Relaxed structures from a DFT study of these cases:
- a (001) superlattice of rock-salt MgO and BeO; 3 and 1 cation planes in turn, stress-free
- wurtzite BeO; stress-free

They can include metastable forms, forms that only their symmetry keeps from distorting, and reference structures, such as a clean host or a free molecule. Many lattices were held, and may come from another functional. Learned potentials proposed many of the starting structures, and made any amorphous part.

A crystal, started in the rock salt structure (BeMg3O4), loosely relaxed in PBEsol with the lattice free:
{"group": "Pmc2_1", "cell": {"a": 7.904, "b": 4.262, "c": 4.262}, "sites": [["Be", "2a", 0, 0.1642, 0.9335], ["Mg", "2b", 0.5, 0.2475, 0.0006], ["Mg", "4c", 0.2388, 0.2597, 0.4969], ["O", "2a", 0, 0.189, 0.5625], ["O", "2b", 0.5, 0.2504, 0.5015], ["O", "4c", 0.2315, 0.2538, 0.005]]}

A crystal, started in the rock salt structure (BeMg3O4), relaxed in PBEsol with the lattice free:
{"group": "P2_1", "cell": {"a": 4.238, "b": 4.244, "c": 8.036, "beta": 90.7}, "sites": [["Be", "2a", 0.3423, 0.9268, 0.976], ["Mg", "2a", 0.2344, 0.5002, 0.2397], ["Mg", "2a", 0.248, 0.4927, 0.7593], ["Mg", "2a", 0.2523, 0.9992, 0.4986], ["O", "2a", 0.243, 0.0042, 0.243], ["O", "2a", 0.2492, 0.4998, 0.4997], ["O", "2a", 0.2522, 0.0005, 0.7715], ["O", "2a", 0.3088, 0.5599, 0.9995]]}

A crystal, started in the rock salt structure (BeMg3O4), relaxed in r2SCAN+rVV10 with the lattice free:
{"group": "P2_1", "cell": {"a": 4.198, "b": 4.21, "c": 8.106, "beta": 91.05}, "sites": [["Be", "2a", 0.3491, 0.9216, 0.9668], ["Mg", "2a", 0.2314, 0.5036, 0.2411], ["Mg", "2a", 0.2513, 0.4927, 0.7574], ["Mg", "2a", 0.2522, 0.0002, 0.4984], ["O", "2a", 0.2414, 0.0053, 0.2488], ["O", "2a", 0.2489, 0.5007, 0.4996], ["O", "2a", 0.2562, 0.9996, 0.7702], ["O", "2a", 0.3072, 0.5596, 0.9991]]}

A crystal, started in the rock salt structure (BeMg3O4), relaxed in LDA with the lattice free:
{"group": "Pmc2_1", "cell": {"a": 7.836, "b": 4.201, "c": 4.206}, "sites": [["Be", "2a", 0, 0.3336, 0.9319], ["Mg", "2b", 0.5, 0.2522, 0.9985], ["Mg", "4c", 0.2392, 0.2411, 0.4951], ["O", "2a", 0, 0.3091, 0.5586], ["O", "2b", 0.5, 0.2495, 0.4992], ["O", "4c", 0.2321, 0.2468, 0.0024]]}
